Relaxed structures from a DFT study of self-trapped holes (a peroxide at charge +2) in amorphous In-Ga-Zn oxide (In:Ga:Zn = 3:2:1)

They can include metastable forms and reference structures, such as a clean host or a free molecule. Learned potentials proposed many of the starting structures, and made any amorphous part.

A periodic cell (Ga24In36O102Zn12, charge +2), relaxed in r2SCAN:
174
Lattice="13.0751 0 0 0 13.0751 0 0 0 13.0751" pbc="T T T"
O 6.556 3.038 0.022
In 7.797 7.369 0.402
O 11.72 0.365 0.48
In 8.183 1.853 0.619
In 12.26 2.338 0.714
Zn 2.346 2.818 0.732
Zn 12.588 7.36 0.699
O 1.174 1.174 0.809
In 9.403 4.689 0.807
O 4.204 6.084 0.829
O 10.739 11.043 0.903
O 1.001 11.593 0.945
O 0.545 3.9 1.012
O 6.043 8.602 0.977
In 7.144 12.073 1.084
In 5.581 4.431 1.264
O 7.451 5.46 1.384
O 3.218 9.124 1.367
Ga 4.527 7.751 1.623
Ga 9.626 9.598 1.607
In 12.6 10.213 1.551
O 3.537 12.822 1.631
O 9.042 0.329 1.82
O 11.206 8.401 1.787
O 6.548 0.817 1.993
O 3.967 3.121 2.02
Zn 4.666 1.218 2.238
Ga 1.669 12.962 2.177
O 10.873 5.108 2.292
O 0.568 6.808 2.251
O 8.057 10.7 2.265
O 8.618 8.05 2.361
In 10.854 12.609 2.436
O 8.586 3.095 2.489
Ga 3.454 10.482 2.741
In 0.02 4.83 2.76
O 11.963 2.498 2.909
In 6.821 9.113 3.061
O 5.263 10.712 3.116
O 12.823 12.737 3.126
In 10.291 6.966 3.183
O 5.383 7.566 3.299
Zn 10.303 3.485 3.379
Zn 7.604 4.567 3.428
O 10.405 10.462 3.434
O 1.667 1.363 3.491
O 5.601 4.691 3.48
In 8.095 1.023 3.606
In 1.377 7.968 3.644
O 0.118 9.757 3.555
O 2.335 11.734 3.563
Ga 3.686 4.175 3.749
O 1.869 4.434 3.653
O 3.031 9.127 3.979
Ga 12.943 1.429 4.077
O 8.988 5.646 4.246
Zn 8.709 11.19 4.179
O 4.66 0.757 4.297
O 9.872 13.027 4.337
Ga 11.548 9.562 4.524
Ga 5.38 6.309 4.645
Ga 2.92 1.256 4.777
O 12.312 5.202 4.774
In 0.657 11.607 4.828
In 5.358 11.906 4.815
O 7.432 2.504 4.944
O 11.313 7.801 4.872
O 7.794 9.548 4.873
O 7.327 12.491 4.924
O 3.713 5.723 5.053
O 10.301 2.907 5.246
O 3.595 2.95 5.24
Zn 1.608 4.175 5.513
O 12.627 0.275 5.619
O 0.209 2.749 5.588
O 1.45 7.68 5.688
In 5.547 2.136 5.803
Ga 11.767 3.8 5.831
Ga 2.987 9.455 5.774
O 12.001 10.698 5.934
O 6.591 6.185 5.992
O 2.174 0.405 6.2
In 8.694 6.213 6.182
In 12.717 6.734 6.226
O 4.204 10.963 6.218
In 10.748 12.621 6.208
Ga 8.749 2.7 6.263
O 1.626 10.533 6.435
O 4.081 8.283 6.63
Ga 8.276 9.569 6.623
O 9.299 11.155 6.915
Zn 0.593 1.304 6.953
In 2.957 6.519 6.987
O 5.672 0.317 7.061
O 9.009 1.089 7.137
O 8.566 4.311 7.08
O 1.144 5.217 7.073
O 9.186 8.027 7.09
In 7.56 12.472 7.183
O 10.926 5.868 7.314
O 6.894 10.417 7.521
O 6.072 3.033 7.559
O 11.427 4.476 7.588
Zn 6.153 5.016 7.571
In 3.025 12.237 7.613
In 0.044 10.053 7.738
In 5.062 9.621 7.895
O 12.737 7.915 7.99
O 4.332 5.362 8.067
O 11.074 12.896 8.297
O 13.034 2.009 8.567
In 10.648 7.997 8.675
In 0.393 4.045 8.763
O 0.985 11.797 8.801
In 5.355 1.511 8.852
O 11.409 9.985 8.923
O 3.591 10.696 8.941
Zn 9.981 11.28 8.94
O 3.43 0.69 8.986
O 7.383 5.794 9.011
O 2.578 7.386 8.966
Ga 9.66 0.966 9.056
In 8.956 4.477 9.111
O 5.594 8.088 9.203
O 8.389 12.604 9.27
O 2.315 3.559 9.373
Ga 3.882 4.501 9.592
O 9.105 2.563 9.733
In 12.661 0.241 9.768
O 8.838 8.314 9.833
Ga 7.194 7.384 9.858
In 0.775 7.3 10.014
Ga 2.11 10.878 10.027
Ga 4.051 7.516 10.062
O 4.781 3.028 10.22
O 0.254 5.34 10.332
O 0.969 9.415 10.319
O 10.46 4.863 10.398
In 2.619 1.89 10.538
O 6.035 0.598 10.637
O 11.596 7.731 10.616
O 10.756 0.825 10.676
Ga 7.327 12.421 10.833
O 4.176 5.841 10.88
O 7.13 10.573 10.877
O 10.028 10.764 10.968
O 1.123 0.604 11.145
Zn 10.641 2.881 11.112
In 12.05 9.821 11.093
Ga 8.664 9.546 11.226
Ga 10.908 6.225 11.507
O 3.951 8.733 11.467
O 12.438 11.827 11.489
O 6.854 7.759 11.619
Zn 5.509 2.166 11.795
O 12.484 3.01 11.777
O 2.575 11.179 11.774
Ga 0.38 4.555 12.139
O 1.785 7.11 12.082
In 5.727 9.537 12.111
In 10.404 12.458 12.227
O 3.708 1.518 12.337
O 2.29 4.181 12.275
Ga 3.076 5.842 12.388
O 8.239 12.944 12.42
In 2.142 9.173 12.525
O 9.44 6.322 12.639
In 3.81 12.564 12.677
Ga 0.429 12.86 12.713
O 12.191 5.82 12.751
O 0.03 9.107 12.927
O 5.567 11.485 12.937
O 9.928 2.873 13.043
O 8.77 9.225 13.012

A periodic cell (Ga24In36O102Zn12, charge +2), relaxed in HSE06:
174
Lattice="13.0751 0 0 0 13.0751 0 0 0 13.0751" pbc="T T T"
O 6.513 3.026 0.056
O 11.725 0.368 0.407
In 7.827 7.399 0.411
In 8.158 1.894 0.661
In 12.209 2.33 0.697
Zn 12.592 7.426 0.689
O 1.159 1.194 0.804
In 9.403 4.697 0.842
O 4.202 6.102 0.836
Zn 2.242 2.897 0.88
O 1.024 11.615 0.895
O 6.053 8.602 0.971
O 10.74 11.112 0.979
O 0.424 3.86 1.134
In 7.16 12.086 1.059
In 5.559 4.449 1.262
O 7.428 5.489 1.349
O 3.23 9.122 1.375
Ga 4.544 7.758 1.625
Ga 9.645 9.631 1.647
In 12.597 10.295 1.565
O 3.533 12.88 1.615
O 9.03 0.392 1.841
O 11.211 8.402 1.79
O 6.551 0.8 2.006
O 3.955 3.145 2.037
Ga 1.681 12.953 2.148
Zn 4.673 1.243 2.236
O 0.639 6.88 2.218
O 8.036 10.722 2.262
O 8.573 3.185 2.448
O 10.886 5.084 2.353
O 8.613 8.069 2.36
In 10.888 12.794 2.412
O 11.709 2.067 2.847
In 0.04 4.98 2.761
Ga 3.455 10.432 2.766
In 6.827 9.121 3.055
O 5.248 10.683 3.136
O 12.846 12.614 3.101
In 10.274 6.99 3.174
Zn 10.312 3.38 3.332
O 5.386 7.585 3.303
Zn 7.614 4.675 3.36
O 1.642 1.331 3.49
O 5.601 4.726 3.465
O 0.111 9.743 3.541
O 10.357 10.352 3.461
O 2.338 11.702 3.526
In 8.068 0.952 3.634
O 1.881 4.453 3.625
In 1.355 7.989 3.691
Ga 3.696 4.191 3.785
O 3.024 9.105 4.016
Ga 12.925 1.347 4.061
O 8.946 5.748 4.246
Zn 8.719 11.159 4.176
O 4.653 0.723 4.298
O 9.87 12.967 4.336
Ga 11.547 9.52 4.517
Ga 5.38 6.324 4.643
Ga 2.92 1.253 4.762
O 12.411 5.158 4.803
O 11.373 7.749 4.844
In 0.667 11.549 4.797
In 5.355 11.888 4.803
O 7.436 2.442 4.932
O 7.754 9.536 4.885
O 7.316 12.454 4.936
O 3.729 5.723 5.077
O 3.637 2.923 5.206
O 10.265 2.944 5.228
Zn 1.468 4.222 5.449
O 0.153 2.699 5.521
O 12.642 0.205 5.593
O 1.437 7.617 5.699
In 5.553 2.105 5.785
Ga 11.742 3.779 5.831
Ga 3.02 9.474 5.798
O 12.003 10.651 5.928
O 6.57 6.197 6.007
O 2.198 0.41 6.199
In 8.656 6.222 6.191
O 4.214 10.972 6.226
In 10.767 12.549 6.186
Ga 8.724 2.703 6.259
In 12.711 6.719 6.263
O 1.617 10.507 6.414
Ga 8.267 9.559 6.62
O 4.065 8.289 6.677
Zn 0.587 1.282 6.911
O 9.294 11.141 6.908
In 2.959 6.504 7.001
O 5.71 0.326 7.067
O 8.99 1.099 7.137
O 8.594 4.325 7.075
O 1.161 5.182 7.093
O 9.199 8.022 7.084
In 7.572 12.461 7.18
O 10.979 5.819 7.316
O 6.093 3.038 7.508
O 6.895 10.405 7.532
O 11.46 4.456 7.579
Zn 6.123 5.019 7.578
In 3.045 12.251 7.608
In 0.048 10.051 7.732
In 5.072 9.616 7.922
O 12.719 7.928 7.995
O 4.308 5.354 8.101
O 11.084 12.905 8.256
O 0.014 1.998 8.546
In 10.648 8.03 8.684
In 5.405 1.539 8.831
In 0.437 4.024 8.772
O 1.001 11.792 8.783
O 3.483 0.71 8.94
O 11.421 10 8.92
O 3.591 10.703 8.924
Zn 9.993 11.289 8.944
Ga 9.665 0.971 9.023
O 7.384 5.802 9.015
O 2.571 7.371 8.985
In 8.945 4.485 9.109
O 5.584 8.085 9.232
O 8.421 12.591 9.258
O 2.316 3.56 9.509
Ga 3.891 4.496 9.635
In 12.654 0.237 9.741
O 9.136 2.576 9.7
O 8.842 8.329 9.822
Ga 7.201 7.395 9.856
In 0.771 7.303 10.02
Ga 2.111 10.864 10.011
Ga 4.036 7.511 10.087
O 4.865 3.058 10.187
O 0.245 5.343 10.313
O 0.962 9.415 10.298
O 10.41 4.895 10.423
In 2.642 1.811 10.507
O 6.124 0.633 10.583
O 10.758 0.815 10.643
O 11.591 7.743 10.621
Ga 7.365 12.427 10.825
O 4.144 5.842 10.919
O 7.145 10.585 10.9
O 10.04 10.745 10.977
O 1.1 0.609 11.116
Zn 10.612 2.887 11.112
In 12.065 9.829 11.088
Ga 8.665 9.537 11.244
Ga 10.905 6.241 11.524
O 3.967 8.735 11.489
O 12.438 11.829 11.461
O 6.917 7.807 11.619
O 2.598 11.167 11.749
Zn 5.532 2.156 11.764
O 12.453 3.043 11.797
Ga 0.349 4.577 12.121
O 1.783 7.163 12.068
In 5.737 9.543 12.117
O 3.755 1.442 12.235
In 10.41 12.445 12.201
O 2.206 4.258 12.426
Ga 3.044 5.882 12.424
O 8.259 12.939 12.427
In 2.148 9.2 12.537
O 9.478 6.335 12.704
In 3.811 12.536 12.694
Ga 0.426 12.883 12.687
O 12.218 5.862 12.751
O 0.036 9.173 12.943
O 5.572 11.48 12.949
O 9.899 2.889 13.048
O 8.815 9.24 13.031

A periodic cell (Ga24In36O102Zn12, charge +1, net moment 1 μB), relaxed in HSE06:
174
Lattice="13.0751 0 0 0 13.0751 0 0 0 13.0751" pbc="T T T"
O 6.444 2.981 0.129
O 11.666 0.416 0.377
In 7.822 7.418 0.363
In 8.145 1.924 0.64
In 12.209 2.373 0.732
O 1.092 1.225 0.82
O 4.183 6.082 0.844
Zn 12.562 7.425 0.754
In 9.361 4.733 0.896
O 6.015 8.581 0.891
O 0.987 11.629 0.868
Zn 2.191 2.953 0.959
In 7.073 12.105 1.039
O 10.719 11.145 1.122
O 0.395 3.88 1.237
O 7.405 5.522 1.216
In 5.588 4.478 1.324
O 3.188 9.084 1.299
O 3.496 13.02 1.521
Ga 4.506 7.744 1.59
In 12.586 10.286 1.563
Ga 9.608 9.628 1.704
O 9.049 0.456 1.821
O 11.158 8.401 1.82
O 6.551 0.809 2.022
O 3.926 3.178 2.081
Ga 1.683 12.966 2.119
Zn 4.677 1.277 2.246
O 0.579 6.864 2.288
O 7.985 10.777 2.252
O 10.87 5.091 2.415
O 8.534 8.071 2.376
In 10.921 12.925 2.405
O 8.596 3.205 2.483
Ga 3.373 10.331 2.715
O 11.718 2.031 2.892
In 13.062 4.98 2.873
O 5.172 10.656 2.947
In 6.772 9.127 2.976
O 12.846 12.61 3.115
In 10.199 6.992 3.224
O 5.356 7.577 3.268
Zn 10.356 3.417 3.412
O 2.31 11.649 3.424
O 1.668 1.286 3.502
O 5.64 4.698 3.491
In 8.104 1.045 3.59
O 0.017 9.75 3.553
O 10.103 10.097 3.63
O 1.827 4.402 3.703
Zn 7.621 4.47 3.698
Ga 3.658 4.173 3.835
In 1.192 7.957 3.829
O 2.942 9.034 3.988
Ga 12.965 1.312 4.114
Zn 8.655 11.274 4.134
O 4.697 0.62 4.283
O 8.914 5.762 4.338
O 9.888 12.929 4.31
Ga 5.397 6.309 4.623
Ga 11.476 9.453 4.573
Ga 2.971 1.17 4.74
In 5.519 11.722 4.658
O 11.491 7.653 4.805
In 0.68 11.494 4.77
O 7.429 2.564 4.863
O 7.234 9.948 4.874
O 12.336 4.973 4.991
O 7.304 12.682 4.969
O 3.747 5.693 5.06
O 3.683 2.845 5.189
O 10.279 2.787 5.245
Zn 1.339 4.217 5.502
O 12.698 0.114 5.643
O 0.213 2.554 5.597
In 5.567 2.047 5.737
O 1.336 7.378 5.746
Ga 3.074 9.5 5.747
O 11.94 10.603 5.947
Ga 11.738 3.534 6.046
O 6.576 6.197 5.987
O 4.286 10.943 6.108
O 2.325 0.283 6.188
Ga 8.693 2.701 6.249
In 10.792 12.477 6.163
In 8.656 6.349 6.318
O 1.559 10.353 6.29
In 12.567 6.58 6.422
Ga 8.073 9.743 6.512
O 4.045 8.268 6.642
O 9.085 8.321 6.827
O 9.198 11.251 6.871
Zn 0.736 1.125 6.968
O 8.674 4.31 7.008
In 2.959 6.447 6.994
O 5.592 0.324 7.148
O 8.888 1.13 7.17
O 1.166 5.109 7.183
In 7.509 12.544 7.21
O 6.215 3.014 7.409
O 10.611 6.291 7.498
In 3.58 12.429 7.536
Zn 6.292 5.015 7.641
O 6.804 10.527 7.605
In 0.06 10.012 7.7
O 11.631 3.721 7.844
In 5.054 9.55 7.913
O 12.796 7.934 8.046
O 4.415 5.365 8.094
O 11.066 12.924 8.253
In 10.568 8.093 8.558
O 0.543 1.74 8.742
In 9.796 4.672 8.687
O 7.767 5.962 8.737
In 0.462 3.896 8.793
O 3.614 10.776 8.831
O 0.882 11.694 8.792
In 5.496 1.717 8.882
O 11.393 10.022 8.886
Zn 9.905 11.241 8.935
O 3.596 0.832 8.952
Ga 9.675 0.964 8.954
O 2.605 7.349 8.969
O 5.615 8.036 9.2
O 8.422 12.627 9.277
O 9.305 2.658 9.585
O 2.399 3.625 9.583
Ga 3.983 4.528 9.645
In 12.654 0.106 9.728
Ga 7.314 7.413 9.715
O 8.834 8.525 9.681
Ga 2.117 10.874 9.923
In 0.762 7.282 9.951
Ga 4.065 7.483 10.071
O 5.212 3.304 10.165
O 0.239 5.315 10.285
In 2.424 1.757 10.372
O 0.993 9.4 10.352
O 6.177 0.727 10.591
O 10.708 0.949 10.639
O 10.4 4.843 10.6
O 11.543 7.749 10.592
Ga 7.346 12.467 10.831
O 7.11 10.644 10.907
O 4.178 5.856 10.955
In 12.029 9.801 11.044
O 9.98 10.761 10.986
O 1.075 0.463 11.155
Zn 10.648 2.948 11.158
Ga 8.594 9.526 11.247
O 3.978 8.735 11.435
O 7.073 7.928 11.503
O 12.305 11.829 11.481
Ga 10.93 6.286 11.572
O 2.639 11.152 11.668
Zn 5.45 2.247 11.759
O 12.496 3.043 11.819
O 3.683 1.487 12.041
O 1.783 7.151 12.023
Ga 0.361 4.619 12.088
In 5.707 9.582 12.079
In 10.337 12.407 12.259
Ga 3.039 5.883 12.427
In 2.11 9.194 12.442
O 8.242 12.964 12.442
O 2.173 4.282 12.488
In 3.748 12.609 12.609
Ga 0.344 12.897 12.719
O 12.257 5.88 12.769
O 9.558 6.408 12.8
O 13.069 9.165 12.945
O 5.511 11.532 12.902
O 9.895 2.936 13.068
O 8.803 9.295 13.06
